Relaxed structures from a DFT study of Ir(CH2CHCH2)(CO) adsorbed on Al/Ir-terminated IrAl(110)

They can include metastable forms and reference structures, such as a clean host or a free molecule. Learned potentials proposed many of the starting structures, and made any amorphous part.

A slab (Al32C4H5Ir33O), relaxed in rev-vdW-DF2 with the first 32 atoms held:
75
Lattice="10.4141 0 0 -3.4714 9.8185 0 0 0 25" pbc="T T F"
Ir 0.868 1.227 6
Al 3.471 1.227 6
Ir 6.075 1.227 6
Al 8.678 1.227 6
Al 0 3.682 6
Ir 2.603 3.682 6
Al 5.207 3.682 6
Ir 7.81 3.682 6
Ir -0.868 6.136 6
Al 1.736 6.136 6
Ir 4.339 6.136 6
Al 6.943 6.136 6
Al -1.736 8.591 6
Ir 0.868 8.591 6
Al 3.471 8.591 6
Ir 6.075 8.591 6
Al 0 0 8.126
Ir 2.603 0 8.126
Al 5.207 0 8.126
Ir 7.81 0 8.126
Ir -0.868 2.455 8.126
Al 1.736 2.455 8.126
Ir 4.339 2.455 8.126
Al 6.943 2.455 8.126
Al -1.736 4.909 8.126
Ir 0.868 4.909 8.126
Al 3.471 4.909 8.126
Ir 6.075 4.909 8.126
Ir -2.603 7.364 8.126
Al 0 7.364 8.126
Ir 2.603 7.364 8.126
Al 5.207 7.364 8.126
Al 3.462 1.218 10.249
Ir 6.074 1.224 10.201
Ir 0.834 1.25 10.216
Ir 2.601 3.684 10.192
Ir 7.839 3.662 10.234
Ir -0.865 6.138 10.201
Ir 4.363 6.12 10.202
Ir 0.872 8.588 10.19
Ir 6.074 8.592 10.192
Al 8.672 1.232 10.324
Al -0.009 3.684 10.331
Al 5.215 3.68 10.293
Al 1.75 6.144 10.252
Al 6.948 6.132 10.291
Al -1.729 8.603 10.255
Al 3.469 8.574 10.252
Ir 2.591 0.018 12.263
Ir 4.285 2.412 12.261
Ir 6.084 4.918 12.311
Ir 0.932 4.973 12.277
Ir -2.582 7.43 12.265
Ir 2.611 7.357 12.273
Ir 4.304 9.736 12.272
Al 10.398 0.011 12.447
Al 1.721 2.473 12.438
Al 6.84 2.332 12.478
Ir 9.523 2.458 12.456
Al 3.508 4.91 12.499
Al -1.645 5.039 12.477
Al 5.216 7.335 12.501
Al 0.026 7.419 12.546
Al 1.701 9.776 12.546
Ir 7.723 3.764 14.266
C -0.26 1.987 14.519
H 0.137 0.967 14.68
H 0.521 2.695 14.837
C 6.395 4.716 15.169
C 8.914 2.189 15.294
H 8.252 1.319 15.37
O 5.582 5.246 15.806
C 8.706 3.281 16.161
H -0.904 4.005 16.325
H 7.971 3.202 16.963

A slab (Al32C4H5Ir33O), relaxed in rev-vdW-DF2 with the first 32 atoms held:
75
Lattice="10.4141 0 0 -3.4714 9.8185 0 0 0 25" pbc="T T F"
Ir 0.868 1.227 6
Al 3.471 1.227 6
Ir 6.075 1.227 6
Al 8.678 1.227 6
Al 0 3.682 6
Ir 2.603 3.682 6
Al 5.207 3.682 6
Ir 7.81 3.682 6
Ir -0.868 6.136 6
Al 1.736 6.136 6
Ir 4.339 6.136 6
Al 6.943 6.136 6
Al -1.736 8.591 6
Ir 0.868 8.591 6
Al 3.471 8.591 6
Ir 6.075 8.591 6
Al 0 0 8.126
Ir 2.603 0 8.126
Al 5.207 0 8.126
Ir 7.81 0 8.126
Ir -0.868 2.455 8.126
Al 1.736 2.455 8.126
Ir 4.339 2.455 8.126
Al 6.943 2.455 8.126
Al -1.736 4.909 8.126
Ir 0.868 4.909 8.126
Al 3.471 4.909 8.126
Ir 6.075 4.909 8.126
Ir -2.603 7.364 8.126
Al 0 7.364 8.126
Ir 2.603 7.364 8.126
Al 5.207 7.364 8.126
Ir 0.878 1.219 10.193
Ir 6.039 1.253 10.22
Ir 2.627 3.643 10.218
Al -0.015 3.671 10.236
Ir 7.772 3.718 10.216
Ir -0.871 6.138 10.194
Ir 4.36 6.119 10.219
Al -1.724 8.588 10.247
Ir 0.894 8.578 10.21
Ir 6.082 8.591 10.195
Al 3.474 1.205 10.302
Al 8.686 1.241 10.259
Al 5.197 3.685 10.319
Al 1.735 6.137 10.297
Al 6.946 6.153 10.318
Al 3.479 8.591 10.275
Ir 0.796 4.84 12.25
Ir 7.834 0.039 12.254
Ir -0.847 2.476 12.272
Ir -2.533 7.415 12.289
Ir 2.622 7.398 12.31
Ir -0.884 9.763 12.278
Al 7.019 2.432 12.406
Al 3.317 4.853 12.381
Ir 6.063 4.858 12.43
Al 1.723 2.396 12.482
Ir 4.373 2.424 12.473
Al 8.654 4.928 12.51
Al 0.048 7.327 12.521
Al 5.316 7.488 12.463
Al 1.737 9.785 12.462
Al 0.009 0.046 12.559
Ir 4.324 6.089 14.181
C 5.271 2.963 14.526
C 5.794 4.364 14.54
C 3.888 2.629 14.621
H 5.995 2.202 14.848
H 3.192 3.436 14.879
H 3.623 1.652 15.029
H 6.777 4.436 15.023
C 3.038 6.976 15.19
H 5.148 4.977 15.362
O 2.25 7.502 15.865

A slab (Al32C4H5Ir33O), relaxed in rev-vdW-DF2 with the first 32 atoms held:
75
Lattice="10.4141 0 0 -3.4714 9.8185 0 0 0 25" pbc="T T F"
Ir 0.868 1.227 6
Al 3.471 1.227 6
Ir 6.075 1.227 6
Al 8.678 1.227 6
Al 0 3.682 6
Ir 2.603 3.682 6
Al 5.207 3.682 6
Ir 7.81 3.682 6
Ir -0.868 6.136 6
Al 1.736 6.136 6
Ir 4.339 6.136 6
Al 6.943 6.136 6
Al -1.736 8.591 6
Ir 0.868 8.591 6
Al 3.471 8.591 6
Ir 6.075 8.591 6
Al 0 0 8.126
Ir 2.603 0 8.126
Al 5.207 0 8.126
Ir 7.81 0 8.126
Ir -0.868 2.455 8.126
Al 1.736 2.455 8.126
Ir 4.339 2.455 8.126
Al 6.943 2.455 8.126
Al -1.736 4.909 8.126
Ir 0.868 4.909 8.126
Al 3.471 4.909 8.126
Ir 6.075 4.909 8.126
Ir -2.603 7.364 8.126
Al 0 7.364 8.126
Ir 2.603 7.364 8.126
Al 5.207 7.364 8.126
Ir 0.86 1.222 10.197
Ir 6.046 1.249 10.21
Ir 2.564 3.706 10.223
Ir 7.808 3.683 10.195
Ir -0.819 6.105 10.232
Ir 4.337 6.141 10.203
Ir 0.867 8.596 10.194
Ir 6.07 8.595 10.193
Al 3.461 1.24 10.292
Al 8.659 1.219 10.258
Al -0.009 3.663 10.294
Al 5.193 3.694 10.286
Al 6.956 6.147 10.257
Al 1.754 6.155 10.299
Al -1.739 8.576 10.253
Al 3.473 8.611 10.257
Ir 7.792 0.01 12.28
Ir 9.484 2.412 12.269
Ir 4.309 2.495 12.306
Ir 6.119 4.95 12.266
Ir -2.598 7.366 12.266
Ir 2.63 7.443 12.273
Ir -0.896 9.764 12.265
Ir 0.846 4.944 12.425
Al 5.179 0.039 12.506
Al 1.655 2.306 12.465
Al 6.907 2.464 12.497
Al 8.669 4.91 12.484
Al 3.58 5.031 12.509
Al 0.002 7.383 12.496
Al 5.236 7.404 12.545
Al 6.907 9.779 12.549
Ir 2.394 3.692 14.308
C 0.86 5.012 14.451
H 4.908 2.426 15.053
O 0.302 5.588 15.327
C 4.119 3.029 15.504
H 2.755 1.335 15.759
C 2.927 2.398 15.947
H 4.461 3.963 15.962
C 1.877 3.259 16.376
H 0.881 2.85 16.557
H 2.114 4.171 16.932

A slab (Al32C4H5Ir33O), relaxed in rev-vdW-DF2 with the first 32 atoms held:
75
Lattice="10.4141 0 0 -3.4714 9.8185 0 0 0 25" pbc="T T F"
Ir 0.868 1.227 6
Al 3.471 1.227 6
Ir 6.075 1.227 6
Al 8.678 1.227 6
Al 0 3.682 6
Ir 2.603 3.682 6
Al 5.207 3.682 6
Ir 7.81 3.682 6
Ir -0.868 6.136 6
Al 1.736 6.136 6
Ir 4.339 6.136 6
Al 6.943 6.136 6
Al -1.736 8.591 6
Ir 0.868 8.591 6
Al 3.471 8.591 6
Ir 6.075 8.591 6
Al 0 0 8.126
Ir 2.603 0 8.126
Al 5.207 0 8.126
Ir 7.81 0 8.126
Ir -0.868 2.455 8.126
Al 1.736 2.455 8.126
Ir 4.339 2.455 8.126
Al 6.943 2.455 8.126
Al -1.736 4.909 8.126
Ir 0.868 4.909 8.126
Al 3.471 4.909 8.126
Ir 6.075 4.909 8.126
Ir -2.603 7.364 8.126
Al 0 7.364 8.126
Ir 2.603 7.364 8.126
Al 5.207 7.364 8.126
Ir 0.848 1.236 10.2
Ir 6.071 1.231 10.198
Ir 2.572 3.706 10.209
Ir 7.787 3.701 10.231
Ir -0.839 6.137 10.187
Ir 4.365 6.112 10.225
Al -1.732 8.611 10.239
Ir 0.87 8.591 10.194
Al 3.468 8.579 10.246
Ir 6.071 8.592 10.19
Al 3.456 1.222 10.258
Al 8.664 1.225 10.292
Al -0.006 3.678 10.315
Al 5.19 3.67 10.294
Al 1.745 6.137 10.306
Al 6.938 6.144 10.305
Ir -2.567 7.461 12.247
Ir 4.286 2.406 12.264
Ir 9.528 2.417 12.308
Al -1.649 5.096 12.342
Ir 2.621 7.391 12.278
Ir 4.303 9.749 12.27
Ir -0.884 9.807 12.278
Ir 0.883 4.853 12.436
Ir 5.998 4.919 12.399
Al 10.381 0.015 12.525
Al 6.857 2.289 12.517
Al 1.72 2.411 12.473
Al 3.447 4.908 12.476
Al 0.05 7.391 12.492
Al 5.231 7.373 12.496
Al 1.697 9.795 12.559
Ir 7.852 3.866 14.123
C 0.378 4.82 14.589
C 6.246 4.872 14.591
H 0.027 5.806 14.93
H -0.187 2.729 15.012
C -0.583 3.753 15.056
H 1.361 4.652 15.058
O 5.581 5.384 15.419
C 8.807 3.997 16.025
H -1.718 4.991 16.471
H 8.462 3.17 16.653

A slab (Al32C4H5Ir33O), relaxed in rev-vdW-DF2 with the first 32 atoms held:
75
Lattice="10.4141 0 0 -3.4714 9.8185 0 0 0 25" pbc="T T F"
Ir 0.868 1.227 6
Al 3.471 1.227 6
Ir 6.075 1.227 6
Al 8.678 1.227 6
Al 0 3.682 6
Ir 2.603 3.682 6
Al 5.207 3.682 6
Ir 7.81 3.682 6
Ir -0.868 6.136 6
Al 1.736 6.136 6
Ir 4.339 6.136 6
Al 6.943 6.136 6
Al -1.736 8.591 6
Ir 0.868 8.591 6
Al 3.471 8.591 6
Ir 6.075 8.591 6
Al 0 0 8.126
Ir 2.603 0 8.126
Al 5.207 0 8.126
Ir 7.81 0 8.126
Ir -0.868 2.455 8.126
Al 1.736 2.455 8.126
Ir 4.339 2.455 8.126
Al 6.943 2.455 8.126
Al -1.736 4.909 8.126
Ir 0.868 4.909 8.126
Al 3.471 4.909 8.126
Ir 6.075 4.909 8.126
Ir -2.603 7.364 8.126
Al 0 7.364 8.126
Ir 2.603 7.364 8.126
Al 5.207 7.364 8.126
Ir 0.871 1.228 10.193
Ir 6.038 1.25 10.222
Ir 2.638 3.646 10.224
Al -0.014 3.675 10.243
Ir 7.79 3.703 10.206
Ir -0.872 6.139 10.191
Ir 4.308 6.156 10.228
Al -1.73 8.591 10.24
Ir 0.905 8.565 10.225
Ir 6.074 8.592 10.198
Al 3.47 1.214 10.304
Al 8.685 1.243 10.254
Al 5.207 3.69 10.315
Al 1.723 6.123 10.291
Al 6.934 6.149 10.285
Al 3.488 8.607 10.283
Ir 7.84 0.066 12.254
Ir -0.86 2.473 12.276
Ir 0.79 4.859 12.255
Ir 6.115 4.921 12.307
Ir -2.563 7.41 12.267
Ir -0.91 9.771 12.266
Al 5.191 0.01 12.42
Al 6.995 2.491 12.44
Al 3.349 4.833 12.353
Ir 2.559 7.453 12.412
Al 1.703 2.401 12.475
Ir 4.357 2.429 12.489
Al 8.658 4.932 12.549
Al -0.011 7.34 12.524
Al 5.312 7.453 12.511
Al -0.002 0.036 12.566
Ir 4.214 6.034 14.18
C 2.82 7.451 14.437
C 4.8 1.793 14.572
C 4.166 3.071 14.662
H 4.214 0.912 14.857
H 5.857 1.724 14.853
H 3.108 3.071 14.946
H 6.01 4.12 15.094
C 4.924 4.3 15.085
O 2.378 7.924 15.433
H 4.617 4.587 16.118
